Relaxed point defects in NaBiO3 (R-3c)

Each is one defect in a periodic cell, named by the atoms that it adds and removes. Nearby atoms may have rearranged, and its site needn't be the most stable one. Unless it was free, the lattice is the bulk crystal's, which may come from another functional.

One Bi vacancy (Bi11Na12O36, charge -5), relaxed in r2SCAN:
59
Lattice="-8.3598 -4.8265 0 -8.3598 4.8265 0 -2.7866 -1.6088 -10.8705" pbc="T T T"
Bi -16.728 -0.008 -10.714
Bi -11.165 0.015 -10.713
Bi -5.567 0 -10.713
O -12.099 -4.597 -9.7
O -15.056 -3.38 -9.658
O -9.472 -3.358 -9.68
O -17.46 -1.706 -9.714
O -11.85 -1.682 -9.655
O -6.315 -1.692 -9.705
O -14.907 0.229 -9.676
O -9.323 0.203 -9.703
O -12.288 1.48 -9.708
Na -8.355 -1.612 -8.47
Na -13.937 -1.607 -8.366
Na -2.78 -1.602 -8.007
Na -5.644 -3.216 -7.562
Na -11.091 -3.141 -7.548
Na -8.305 1.529 -7.547
O -17.554 -1.373 -6.96
O -11.889 1.419 -6.968
O -3.939 -0.047 -6.928
O -8.969 -3.127 -6.701
O -6.711 -1.388 -6.687
O -9.357 -0.303 -6.698
O -14.631 -3.132 -6.548
O -12.248 -1.463 -6.543
O -14.891 -0.221 -6.547
Bi -16.851 -0.088 -5.581
Bi -5.417 -0.068 -5.568
Bi -11.148 0.164 -5.584
Bi -8.352 -1.604 -5.309
Bi -13.928 -1.601 -5.235
O -7.551 -3.264 -4.312
O -10.198 -1.489 -4.327
O -7.321 -0.075 -4.312
O -15.704 -1.35 -4.158
O -12.818 -0.188 -4.161
O -9.87 -4.896 -4.121
O -4.745 -1.26 -4.092
O -10.436 1.331 -4.112
O -4.916 1.565 -4.142
Na -11.166 -3.33 -3.341
Na -13.836 1.658 -3.34
Na -8.437 1.682 -3.332
Na -8.315 -4.773 -2.444
Na -11.129 -0.066 -2.448
Na -5.646 0.027 -2.432
O -7.238 -3.041 -1.203
O -10.192 -1.821 -1.179
O -4.636 -1.838 -1.181
O -13.209 0.081 -1.184
O -7.671 0.086 -1.178
O -2.093 0.101 -1.204
O -10.043 1.734 -1.196
O -4.455 1.772 -1.186
O -7.4 2.973 -1.198
Bi -2.8 -1.609 -0.176
Bi -13.94 -1.611 -0.149
Bi -8.367 -1.604 -0.137

One Bi vacancy (Bi11Na12O36, charge -3, atomic moments summing to 1.7 μB), loosely relaxed in r2SCAN:
59
Lattice="-8.3598 -4.8265 0 -8.3598 4.8265 0 -2.7866 -1.6088 -10.8705" pbc="T T T"
Bi -8.368 -4.829 -10.72
Bi -11.154 0.015 -10.717
Bi -5.567 0.001 -10.719
O -12.098 -4.594 -9.708
O -15.049 -3.381 -9.658
O -9.473 -3.363 -9.681
O -17.446 -1.697 -9.705
O -11.844 -1.679 -9.663
O -6.299 -1.685 -9.693
O -14.91 0.239 -9.674
O -9.326 0.223 -9.689
O -12.274 1.481 -9.706
Na -8.358 -1.607 -8.511
Na -13.935 -1.603 -8.433
Na -2.791 -1.598 -8.138
Na -11.107 -3.167 -7.614
Na -5.613 -3.206 -7.618
Na -8.346 1.566 -7.609
O -17.657 -1.406 -6.871
O -3.875 -0.091 -6.856
O -11.876 1.491 -6.907
O -9.005 -3.125 -6.683
O -6.708 -1.419 -6.668
O -9.333 -0.285 -6.675
O -14.666 -3.114 -6.575
O -12.251 -1.487 -6.566
O -14.875 -0.212 -6.574
Bi -5.434 -0.028 -5.652
Bi -16.825 -0.099 -5.649
Bi -11.167 0.144 -5.643
Bi -13.931 -1.6 -5.254
Bi -8.358 -1.614 -5.316
O -7.692 -3.325 -4.273
O -10.174 -1.353 -4.276
O -7.195 -0.189 -4.261
O -15.729 -1.34 -4.195
O -12.796 -0.183 -4.195
O -4.922 1.531 -4.184
O -9.907 -4.828 -4.107
O -4.813 -1.33 -4.094
O -10.363 1.328 -4.105
Na -11.198 -3.21 -3.265
Na -13.934 1.561 -3.27
Na -8.319 1.628 -3.264
Na -16.696 0.005 -2.363
Na -11.148 -0.023 -2.372
Na -5.584 0.023 -2.348
O -7.236 -3.038 -1.211
O -4.613 -1.854 -1.189
O -10.18 -1.83 -1.189
O -13.229 0.081 -1.194
O -7.665 0.09 -1.189
O -2.109 0.095 -1.209
O -10.029 1.764 -1.199
O -4.446 1.789 -1.197
O -7.378 2.962 -1.205
Bi -2.795 -1.604 -0.16
Bi -13.933 -1.608 -0.142
Bi -8.358 -1.598 -0.147

One Bi vacancy (Bi11Na12O36, charge -1, atomic moments summing to 3.3 μB), loosely relaxed in r2SCAN:
59
Lattice="-8.3598 -4.8265 0 -8.3598 4.8265 0 -2.7866 -1.6088 -10.8705" pbc="T T T"
Bi -8.359 -4.827 -10.722
Bi -11.15 0.018 -10.716
Bi -5.565 0.003 -10.709
O -12.112 -4.576 -9.668
O -15.052 -3.38 -9.662
O -9.477 -3.371 -9.682
O -17.423 -1.688 -9.689
O -11.824 -1.683 -9.664
O -6.284 -1.683 -9.667
O -14.914 0.244 -9.659
O -9.334 0.254 -9.675
O -12.272 1.448 -9.661
Na -8.374 -1.588 -8.577
Na -13.914 -1.598 -8.535
Na -11.119 3.178 -8.318
Na -11.075 -3.19 -7.695
Na -5.662 -3.207 -7.687
Na -8.353 1.612 -7.663
O -3.802 -0.228 -6.788
O -11.957 1.65 -6.752
O -14.58 -3.152 -6.659
O -8.979 -3.123 -6.723
O -6.723 -1.395 -6.693
O -9.361 -0.267 -6.694
O -9.445 3.385 -6.725
O -12.231 -1.48 -6.618
O -14.87 -0.252 -6.636
Bi -16.788 -0.095 -5.691
Bi -11.184 0.136 -5.678
Bi -5.529 -0.037 -5.632
Bi -13.911 -1.598 -5.297
Bi -8.389 -1.623 -5.334
O -7.741 -3.343 -4.289
O -10.171 -1.26 -4.27
O -4.898 1.496 -4.252
O -15.71 -1.355 -4.246
O -12.78 -0.183 -4.234
O -7.193 -0.237 -4.244
O -9.828 -4.598 -4.104
O -5.009 -1.401 -4.094
O -10.224 1.196 -4.098
Na -11.211 -3.068 -3.159
Na -14.029 1.457 -3.168
Na -8.197 1.606 -3.157
Na -8.366 -4.825 -2.289
Na -11.14 0.02 -2.28
Na -5.56 -0.011 -2.266
O -7.233 -3.036 -1.214
O -4.584 -1.869 -1.189
O -10.175 -1.843 -1.194
O -13.248 0.083 -1.212
O -7.67 0.091 -1.196
O -2.118 0.088 -1.192
O -10.016 1.796 -1.197
O -4.439 1.798 -1.204
O -7.37 2.962 -1.21
Bi -13.931 -1.6 -0.144
Bi -8.361 -1.604 -0.149
Bi -2.784 -1.606 -0.131

One Bi vacancy (Bi11Na12O36, charge -4, atomic moments summing to 0.8 μB), loosely relaxed in r2SCAN:
59
Lattice="-8.3598 -4.8265 0 -8.3598 4.8265 0 -2.7866 -1.6088 -10.8705" pbc="T T T"
Bi -8.374 -4.835 -10.72
Bi -11.166 0.018 -10.712
Bi -5.569 -0.005 -10.716
O -12.095 -4.598 -9.716
O -15.057 -3.381 -9.665
O -9.478 -3.362 -9.681
O -17.46 -1.709 -9.725
O -11.859 -1.677 -9.662
O -6.314 -1.694 -9.698
O -14.915 0.233 -9.673
O -9.331 0.218 -9.691
O -12.283 1.491 -9.718
Na -8.361 -1.62 -8.485
Na -13.957 -1.609 -8.395
Na -11.111 3.23 -8.061
Na -11.097 -3.185 -7.578
Na -5.642 -3.19 -7.581
Na -8.31 1.53 -7.564
O -11.878 1.437 -6.96
O -17.54 -1.367 -6.948
O -3.942 -0.075 -6.941
O -9.001 -3.108 -6.664
O -6.722 -1.376 -6.686
O -9.369 -0.303 -6.695
O -12.261 -1.52 -6.572
O -14.877 -0.207 -6.538
O -6.281 1.68 -6.54
Bi -11.187 0.098 -5.671
Bi -16.852 -0.08 -5.577
Bi -5.395 -0.08 -5.57
Bi -8.333 -1.587 -5.303
Bi -13.947 -1.618 -5.245
O -7.611 -3.258 -4.283
O -10.183 -1.332 -4.268
O -7.305 -0.082 -4.292
O -12.786 -0.177 -4.209
O -9.884 -4.899 -4.099
O -15.69 -1.315 -4.142
O -4.764 -1.309 -4.093
O -10.343 1.297 -4.12
O -4.908 1.566 -4.143
Na -11.159 -3.282 -3.313
Na -13.881 1.616 -3.323
Na -8.323 1.693 -3.264
Na -8.324 -4.772 -2.405
Na -11.173 -0.053 -2.389
Na -5.631 -0.003 -2.419
O -7.235 -3.028 -1.212
O -4.622 -1.857 -1.19
O -10.191 -1.833 -1.192
O -13.234 0.078 -1.203
O -7.669 0.095 -1.183
O -2.104 0.091 -1.203
O -10.047 1.743 -1.193
O -4.457 1.767 -1.194
O -7.4 2.969 -1.201
Bi -13.94 -1.616 -0.154
Bi -2.804 -1.608 -0.167
Bi -8.367 -1.597 -0.147

One Bi vacancy (Bi11Na12O36, charge -2, atomic moments summing to 2.5 μB), loosely relaxed in r2SCAN:
59
Lattice="-8.3598 -4.8265 0 -8.3598 4.8265 0 -2.7866 -1.6088 -10.8705" pbc="T T T"
Bi -8.366 -4.826 -10.723
Bi -11.152 0.016 -10.718
Bi -5.565 0 -10.721
O -12.099 -4.589 -9.712
O -15.049 -3.385 -9.66
O -9.482 -3.365 -9.694
O -17.433 -1.689 -9.694
O -11.841 -1.683 -9.677
O -6.287 -1.682 -9.681
O -14.915 0.239 -9.663
O -9.325 0.233 -9.69
O -12.267 1.465 -9.679
Na -8.364 -1.615 -8.573
Na -13.934 -1.607 -8.47
Na -2.785 -1.606 -8.122
Na -11.105 -3.172 -7.665
Na -5.624 -3.208 -7.653
Na -8.347 1.549 -7.646
O -3.801 -0.094 -6.77
O -11.928 1.575 -6.782
O -9.339 3.336 -6.757
O -8.973 -3.14 -6.732
O -6.721 -1.386 -6.726
O -9.371 -0.32 -6.735
O -14.675 -3.103 -6.59
O -12.264 -1.513 -6.586
O -14.853 -0.213 -6.583
Bi -16.791 -0.098 -5.692
Bi -5.452 -0.013 -5.694
Bi -11.186 0.103 -5.697
Bi -8.356 -1.611 -5.36
Bi -13.931 -1.608 -5.251
O -7.756 -3.329 -4.275
O -10.147 -1.281 -4.281
O -7.178 -0.217 -4.282
O -15.732 -1.318 -4.198
O -12.773 -0.19 -4.205
O -4.928 1.51 -4.196
O -9.801 -4.551 -4.099
O -5.099 -1.384 -4.097
O -10.179 1.113 -4.109
Na -11.223 -3.062 -3.193
Na -14.031 1.465 -3.2
Na -8.186 1.6 -3.191
Na -8.359 -4.825 -2.304
Na -11.148 0.011 -2.321
Na -5.566 0.007 -2.305
O -7.228 -3.035 -1.225
O -4.589 -1.861 -1.188
O -10.184 -1.837 -1.207
O -13.243 0.084 -1.207
O -7.668 0.096 -1.203
O -2.124 0.084 -1.209
O -10.022 1.791 -1.203
O -4.443 1.799 -1.203
O -7.372 2.963 -1.208
Bi -8.362 -1.6 -0.166
Bi -13.931 -1.601 -0.14
Bi -2.787 -1.605 -0.136

One interstitial O atom (Bi12Na12O37, charge -2), loosely relaxed in r2SCAN:
61
Lattice="-8.3598 -4.8265 0 -8.3598 4.8265 0 -2.7866 -1.6088 -10.8705" pbc="T T T"
Bi -11.165 0 -10.828
Bi -5.584 0.025 -10.724
Bi -16.682 -0.037 -10.295
O -17.665 -1.866 -9.772
O -11.907 -1.66 -9.755
O -9.335 0.147 -9.805
O -14.593 0.182 -9.82
O -12.201 1.522 -9.823
O -15.117 -3.408 -9.663
O -6.232 -1.69 -9.704
O -12.159 -4.553 -9.646
O -9.564 -3.269 -9.603
Na -8.366 -1.574 -8.566
Na -2.868 -1.629 -8.552
Na -14.007 -1.56 -8.48
O -16.276 -0.24 -8.144
Na -5.58 -3.212 -7.814
Na -8.373 1.665 -7.781
Na -11.214 -3.187 -7.734
O -9.164 -3.001 -6.664
O -6.734 -1.406 -6.66
O -14.599 -3.084 -6.607
O -3.826 -0.26 -6.641
O -9.617 3.232 -6.649
O -12.208 -1.512 -6.474
O -9.349 -0.165 -6.543
O -11.929 1.668 -6.547
O -14.571 -0.046 -6.394
Bi -16.683 -0.016 -5.999
Bi -5.61 0.009 -5.581
Bi -11.168 0.018 -5.485
Bi -8.383 -1.63 -5.265
Bi -13.933 -1.591 -5.161
Bi -2.801 -1.583 -5.247
O -9.984 -4.896 -4.424
O -7.681 -3.368 -4.363
O -15.874 -1.39 -4.41
O -4.614 -1.326 -4.19
O -7.24 -0.186 -4.217
O -4.932 1.491 -4.162
O -10.129 -1.305 -4.135
O -10.536 1.552 -4.136
O -12.762 -0.243 -4.029
Na -11.129 -3.208 -3.192
Na -8.385 1.598 -3.228
Na -5.581 -3.208 -2.944
Na -16.726 -0.009 -2.489
Na -5.592 0.004 -2.252
Na -11.145 0.004 -2.196
O -9.977 1.852 -1.368
O -7.339 2.891 -1.373
O -7.729 0.047 -1.287
O -2.128 0.133 -1.288
O -4.42 1.81 -1.252
O -10.161 -1.87 -1.204
O -7.178 -3.114 -1.044
O -4.721 -1.837 -1.032
O -13.195 0.159 -1.022
Bi -2.79 -1.588 -0.271
Bi -13.969 -1.603 -0.217
Bi -8.333 -1.633 -0.158

One interstitial O atom (Bi12Na12O37, charge -1, atomic moments summing to 0.9 μB), loosely relaxed in r2SCAN:
61
Lattice="-8.3598 -4.8265 0 -8.3598 4.8265 0 -2.7866 -1.6088 -10.8705" pbc="T T T"
Bi -11.165 -0.001 -10.789
Bi -5.579 0.031 -10.73
Bi -16.701 -0.045 -10.451
O -17.699 -1.81 -9.821
O -9.338 0.183 -9.764
O -12.238 1.482 -9.755
O -12.147 -4.552 -9.653
O -15.117 -3.391 -9.676
O -11.866 -1.681 -9.721
O -6.232 -1.668 -9.684
O -14.737 0.262 -9.705
O -9.518 -3.33 -9.612
Na -8.361 -1.571 -8.577
Na -13.981 -1.597 -8.54
Na -2.871 -1.619 -8.543
O -16.39 -0.565 -8.144
Na -5.531 -3.142 -7.768
Na -8.365 1.667 -7.772
Na -11.183 -3.193 -7.725
O -9.083 -3.065 -6.693
O -6.717 -1.395 -6.654
O -14.593 -3.069 -6.632
O -9.338 -0.2 -6.582
O -3.81 -0.246 -6.624
O -11.892 1.696 -6.561
O -9.593 3.259 -6.609
O -12.221 -1.46 -6.544
O -14.666 -0.029 -6.47
Bi -16.696 -0.028 -5.853
Bi -5.607 0.034 -5.578
Bi -11.146 0.028 -5.519
Bi -8.365 -1.629 -5.276
Bi -13.917 -1.567 -5.223
Bi -2.819 -1.577 -5.226
O -9.994 -4.914 -4.36
O -15.822 -1.381 -4.371
O -7.694 -3.352 -4.318
O -10.139 -1.325 -4.183
O -4.628 -1.315 -4.186
O -7.248 -0.17 -4.226
O -4.925 1.53 -4.19
O -10.518 1.554 -4.151
O -12.771 -0.205 -4.102
Na -11.136 -3.205 -3.18
Na -8.382 1.608 -3.203
Na -5.583 -3.203 -3.023
Na -8.364 -4.817 -2.414
Na -5.588 0.003 -2.262
Na -11.141 -0.005 -2.234
O -7.71 0.057 -1.253
O -2.122 0.119 -1.256
O -10.013 1.822 -1.29
O -7.364 2.903 -1.332
O -10.156 -1.863 -1.208
O -4.427 1.799 -1.249
O -7.179 -3.078 -1.11
O -4.679 -1.855 -1.077
O -13.187 0.126 -1.064
Bi -13.97 -1.619 -0.213
Bi -8.334 -1.63 -0.158
Bi -2.794 -1.583 -0.216

One interstitial Bi atom (Bi13Na12O36, charge +5), loosely relaxed in r2SCAN:
61
Lattice="-8.3598 -4.8265 0 -8.3598 4.8265 0 -2.7866 -1.6088 -10.8705" pbc="T T T"
Bi -5.577 0.008 -10.702
Bi -11.147 0.002 -10.611
O -12.092 -4.556 -9.671
O -9.294 -3.538 -9.62
O -15.097 -3.379 -9.647
O -6.243 -1.72 -9.647
O -17.362 -1.45 -9.625
O -15.132 0.169 -9.619
O -11.691 -1.728 -9.543
O -9.376 0.391 -9.548
O -12.376 1.337 -9.543
Na -13.792 -1.708 -8.669
Na -2.96 -1.68 -8.662
Na -8.345 -1.436 -8.674
Bi -8.364 -4.824 -8.156
Na -11.31 -3.145 -7.632
Na -5.43 -3.116 -7.636
Na -8.346 1.435 -7.639
O -12.373 -1.338 -6.762
O -9.377 -0.392 -6.763
O -11.692 1.728 -6.759
O -9.007 -3.376 -6.691
O -14.603 -3.099 -6.662
O -17.662 -1.294 -6.69
O -3.747 -0.279 -6.658
O -15.145 -0.174 -6.686
O -6.732 -1.46 -6.635
Bi -11.146 -0.004 -5.694
Bi -5.577 0.004 -5.604
Bi -13.856 -1.661 -5.293
Bi -2.866 -1.647 -5.294
Bi -8.365 -1.51 -5.284
Bi -16.733 -0.01 -5.163
O -10.224 -1.414 -4.353
O -12.829 -0.104 -4.364
O -4.652 -1.387 -4.28
O -7.253 -0.085 -4.272
O -10.408 1.51 -4.341
O -4.826 1.498 -4.27
O -7.779 -3.175 -4.111
O -15.581 -1.343 -4.099
O -1.745 -0.307 -4.102
Na -5.593 -3.221 -3.405
Na -11.158 -3.213 -3.097
Na -8.364 1.611 -3.08
Na -11.143 0.006 -2.355
Na -5.573 0.011 -2.338
Na -8.351 -4.808 -2.035
O -7.296 -2.893 -1.328
O -4.433 -1.86 -1.336
O -13.342 -0.048 -1.341
O -10.236 -1.804 -1.164
O -2.05 0.117 -1.156
O -4.461 1.709 -1.165
O -7.608 0.106 -1.086
O -10.038 1.724 -1.093
O -7.434 3.022 -1.068
Bi -5.56 -3.21 -0.277
Bi -8.446 -1.557 -0.151
Bi -2.716 -1.561 -0.14
Bi -5.569 3.126 -0.145

One interstitial Bi atom (Bi13Na12O36, charge +3), loosely relaxed in r2SCAN:
61
Lattice="-8.3598 -4.8265 0 -8.3598 4.8265 0 -2.7866 -1.6088 -10.8705" pbc="T T T"
Bi -8.309 -4.679 -10.851
Bi -13.851 -4.706 -10.636
O -9.369 -3.256 -9.678
O -6.245 -1.627 -9.693
O -17.259 -1.52 -9.728
O -14.806 0.327 -9.721
O -9.312 0.501 -9.732
O -12.155 1.513 -9.715
O -12.036 -4.413 -9.58
O -15.04 -3.334 -9.611
O -11.607 -1.338 -9.577
Na -2.681 -1.501 -8.699
Na -8.582 -1.333 -8.73
Na -15.461 -1.632 -8.309
Bi -12.822 -0.061 -8.182
Na -6.94 -3.178 -7.936
Na -11.067 -3.342 -7.62
Na -8.584 1.262 -7.53
O -3.762 -0.43 -6.758
O -6.791 -1.404 -6.718
O -11.735 1.306 -6.718
O -9.425 3.243 -6.666
O -8.911 -3.283 -6.634
O -12.204 -1.57 -6.559
O -9.427 -0.516 -6.559
O -14.858 -0.313 -6.587
O -6.311 1.635 -6.608
Bi -5.554 -0.112 -5.661
Bi -16.742 -0.125 -5.491
Bi -11.158 3.088 -5.384
Bi -11.078 -0.205 -5.332
Bi -13.94 -1.764 -5.214
Bi -8.285 -1.74 -5.224
O -4.614 -1.557 -4.393
O -1.737 -0.295 -4.28
O -4.823 1.363 -4.275
O -7.648 -3.439 -4.18
O -15.744 -1.477 -4.209
O -7.165 -0.273 -4.242
O -10.482 1.466 -4.216
O -12.813 -0.354 -4.146
O -10.034 -1.483 -4.047
Na -8.353 1.495 -3.273
Na -13.893 1.533 -3.213
Na -11.124 -3.306 -3.09
Na -8.273 -4.715 -2.255
Na -5.537 0.068 -2.335
Na -11.046 0.11 -2.145
O -7.182 3.124 -1.351
O -4.497 -1.728 -1.265
O -13.158 0.232 -1.274
O -9.925 1.973 -1.278
O -7.212 -2.882 -1.226
O -7.634 0.154 -1.239
O -4.312 1.88 -1.194
O -1.94 0.254 -1.139
O -10.129 -1.655 -1.042
Bi -13.78 -1.467 -0.21
Bi -2.717 -1.442 -0.223
Bi -8.297 -1.486 -0.088
Bi -8.185 1.809 -0.084

One interstitial Bi atom (Bi13Na12O36, charge +4, atomic moments summing to 0.9 μB), loosely relaxed in r2SCAN:
61
Lattice="-8.3598 -4.8265 0 -8.3598 4.8265 0 -2.7866 -1.6088 -10.8705" pbc="T T T"
Bi -5.575 0.012 -10.69
Bi -11.146 0.001 -10.63
O -12.09 -4.557 -9.659
O -9.317 -3.499 -9.712
O -17.38 -1.488 -9.722
O -15.086 0.174 -9.713
O -15.094 -3.376 -9.637
O -11.693 -1.722 -9.555
O -6.244 -1.719 -9.642
O -9.373 0.385 -9.562
O -12.364 1.344 -9.559
Na -13.788 -1.7 -8.678
Na -2.951 -1.685 -8.665
Na -8.351 -1.436 -8.683
Bi -8.365 -4.824 -8.155
Na -11.305 -3.14 -7.625
Na -5.428 -3.122 -7.635
Na -8.355 1.435 -7.631
O -9.382 -0.387 -6.752
O -14.608 -3.1 -6.672
O -12.37 -1.343 -6.747
O -3.747 -0.276 -6.663
O -11.703 1.723 -6.744
O -9.029 -3.337 -6.598
O -6.732 -1.461 -6.648
O -17.687 -1.333 -6.593
O -15.103 -0.176 -6.586
Bi -11.148 -0.006 -5.676
Bi -5.582 0.005 -5.617
Bi -13.886 -1.643 -5.297
Bi -2.842 -1.639 -5.294
Bi -8.372 -1.544 -5.293
Bi -16.738 -0.013 -5.131
O -10.217 -1.4 -4.33
O -4.647 -1.381 -4.294
O -12.821 -0.121 -4.344
O -7.258 -0.101 -4.287
O -10.426 1.506 -4.319
O -4.842 1.505 -4.278
O -7.765 -3.179 -4.079
O -15.596 -1.359 -4.062
O -1.757 -0.293 -4.064
Na -5.577 -3.221 -3.416
Na -11.169 -3.202 -3.093
Na -8.371 1.594 -3.086
Na -11.127 0.003 -2.351
Na -5.578 0.025 -2.343
Na -8.359 -4.822 -2.021
O -7.3 -2.909 -1.358
O -4.44 -1.842 -1.372
O -13.32 -0.043 -1.376
O -10.22 -1.808 -1.15
O -4.459 1.726 -1.157
O -7.622 0.105 -1.11
O -2.058 0.115 -1.142
O -10.027 1.738 -1.117
O -7.422 3.004 -1.09
Bi -5.555 -3.208 -0.307
Bi -8.414 -1.568 -0.143
Bi -2.733 -1.577 -0.14
Bi -5.57 3.16 -0.141

O in place of one Na atom (Bi12Na11O37, charge +1), loosely relaxed in r2SCAN:
60
Lattice="-8.3598 -4.8265 0 -8.3598 4.8265 0 -2.7866 -1.6088 -10.8705" pbc="T T T"
Bi -16.71 -0.052 -10.709
Bi -5.69 -0.088 -10.689
Bi -11.155 0.024 -10.724
O -15.112 -3.449 -9.665
O -6.339 -1.78 -9.682
O -17.371 -1.728 -9.683
O -14.911 0.194 -9.684
O -9.329 0.206 -9.721
O -12.335 1.37 -9.664
O -9.468 -3.424 -9.62
O -11.78 -1.711 -9.643
O -12.349 -4.516 -9.243
Na -13.949 -1.649 -8.607
Na -8.332 -1.602 -8.556
O -3.74 -0.733 -8.278
Na -8.557 1.643 -7.812
Na -13.792 1.683 -7.763
Na -10.973 -3 -7.724
O -3.751 -0.107 -6.969
O -14.651 -3.07 -6.683
O -6.688 -1.416 -6.667
O -8.973 -3.102 -6.623
O -12.229 -1.419 -6.623
O -9.325 -0.269 -6.603
O -14.838 -0.177 -6.626
O -11.772 1.675 -6.611
O -9.374 3.423 -6.645
Bi -5.635 0.061 -5.655
Bi -16.645 0.037 -5.578
Bi -11.109 -0.015 -5.522
Bi -13.908 -1.572 -5.304
Bi -11.002 3.166 -5.35
Bi -8.335 -1.6 -5.244
O -4.482 -1.264 -4.448
O -10.023 -4.96 -4.297
O -13.197 -3.306 -4.324
O -7.646 -3.281 -4.187
O -10.12 -1.362 -4.161
O -15.696 -1.33 -4.224
O -12.763 -0.197 -4.188
O -7.182 -0.169 -4.219
O -10.413 1.528 -4.197
Na -11.15 -3.26 -3.176
Na -13.842 1.624 -3.183
Na -8.322 1.622 -3.144
Na -8.346 -4.815 -2.257
Na -5.57 0.014 -2.297
Na -11.117 -0.084 -2.223
O -13.268 0.074 -1.252
O -4.438 1.801 -1.266
O -7.263 -3.06 -1.155
O -4.618 -1.89 -1.219
O -7.669 0.097 -1.222
O -2.104 0.067 -1.16
O -10.015 1.74 -1.237
O -7.401 2.958 -1.234
O -10.108 -1.949 -0.974
Bi -13.956 -1.609 -0.194
Bi -11.159 3.148 -0.171
Bi -8.258 -1.551 -0.127

O in place of one Na atom (Bi12Na11O37, charge +3), loosely relaxed in r2SCAN:
60
Lattice="-8.3598 -4.8265 0 -8.3598 4.8265 0 -2.7866 -1.6088 -10.8705" pbc="T T T"
Bi -5.712 -0.068 -10.819
Bi -16.695 -0.012 -10.696
Bi -11.13 0.089 -10.699
O -15.042 -3.422 -9.721
O -11.764 -1.707 -9.72
O -6.281 -1.706 -9.683
O -9.291 0.246 -9.715
O -14.909 0.257 -9.652
O -9.504 -3.403 -9.649
O -17.3 -1.703 -9.64
O -12.328 1.421 -9.635
O -12.35 -4.55 -9.158
Na -13.934 -1.628 -8.636
Na -8.291 -1.585 -8.558
O -3.997 -0.686 -8.231
Na -10.941 -2.914 -7.773
Na -8.552 1.614 -7.776
Na -13.812 1.613 -7.711
O -3.696 -0.164 -7.044
O -14.606 -3.146 -6.694
O -8.959 -3.132 -6.659
O -14.872 -0.252 -6.67
O -12.248 -1.437 -6.634
O -6.663 -1.439 -6.619
O -9.335 -0.302 -6.588
O -9.448 3.394 -6.642
O -11.779 1.663 -6.54
Bi -16.661 0.003 -5.614
Bi -11.125 -0.065 -5.509
Bi -5.708 0.035 -5.531
Bi -13.918 -1.591 -5.322
Bi -8.365 -1.653 -5.242
Bi -10.976 3.074 -5.225
O -4.477 -1.266 -4.417
O -10.022 -4.988 -4.292
O -15.729 -1.389 -4.274
O -4.884 1.511 -4.285
O -7.657 -3.336 -4.214
O -10.152 -1.427 -4.173
O -12.793 -0.22 -4.195
O -7.245 -0.23 -4.154
O -10.406 1.436 -4.121
Na -11.166 -3.287 -3.23
Na -13.87 1.605 -3.187
Na -8.298 1.619 -3.115
Na -8.353 -4.781 -2.288
Na -5.519 0.015 -2.295
Na -11.121 -0.068 -2.222
O -7.594 0.219 -1.254
O -4.463 1.855 -1.326
O -7.212 -3.03 -1.2
O -4.608 -1.854 -1.194
O -13.26 0.112 -1.236
O -2.119 0.067 -1.217
O -9.997 1.764 -1.193
O -7.417 3.047 -1.2
O -10.052 -1.949 -1.006
Bi -8.179 -1.464 -0.263
Bi -13.956 -1.571 -0.203
Bi -11.154 3.178 -0.153

O in place of one Na atom (Bi12Na11O37, charge -1), loosely relaxed in r2SCAN:
60
Lattice="-8.3598 -4.8265 0 -8.3598 4.8265 0 -2.7866 -1.6088 -10.8705" pbc="T T T"
Bi -5.651 -0.053 -10.765
Bi -8.414 -4.857 -10.682
Bi -11.174 0.021 -10.692
O -15.067 -3.412 -9.669
O -9.488 -3.338 -9.709
O -6.332 -1.755 -9.697
O -11.874 -1.705 -9.696
O -14.958 0.204 -9.665
O -9.341 0.205 -9.681
O -17.275 -1.736 -9.591
O -12.38 1.311 -9.617
O -12.138 -4.54 -9.531
O -11.367 -5.663 -9.309
Na -13.973 -1.6 -8.564
Na -8.359 -1.619 -8.582
Na -5.414 -3.054 -7.77
Na -11.007 -3.339 -7.736
Na -8.512 1.658 -7.744
O -14.624 -3.101 -6.589
O -8.984 -3.121 -6.62
O -12.22 -1.456 -6.589
O -6.659 -1.401 -6.615
O -14.849 -0.189 -6.576
O -9.321 -0.242 -6.625
O -11.818 1.683 -6.595
O -9.386 3.398 -6.56
O -3.744 -0.138 -6.546
Bi -11.12 0.018 -5.55
Bi -16.671 0.024 -5.529
Bi -5.552 0.034 -5.535
Bi -13.897 -1.584 -5.255
Bi -8.326 -1.582 -5.282
Bi -2.755 -1.58 -5.328
O -10.001 -4.973 -4.212
O -7.659 -3.257 -4.188
O -4.561 -1.354 -4.223
O -15.682 -1.308 -4.163
O -10.124 -1.339 -4.212
O -12.762 -0.172 -4.179
O -7.225 -0.15 -4.2
O -10.434 1.559 -4.221
O -4.903 1.554 -4.163
Na -11.126 -3.2 -3.18
Na -13.907 1.6 -3.123
Na -8.35 1.643 -3.129
Na -11.177 0.013 -2.271
Na -5.555 -0.022 -2.27
Na -8.392 -4.835 -2.245
O -7.253 -3.084 -1.206
O -10.205 -1.89 -1.247
O -4.635 -1.909 -1.2
O -2.138 0.015 -1.216
O -13.296 0.073 -1.216
O -7.673 0.136 -1.236
O -10.025 1.761 -1.227
O -4.511 1.769 -1.219
O -7.426 3 -1.157
Bi -8.36 -1.558 -0.236
Bi -13.959 -1.604 -0.131
Bi -11.188 3.15 -0.142
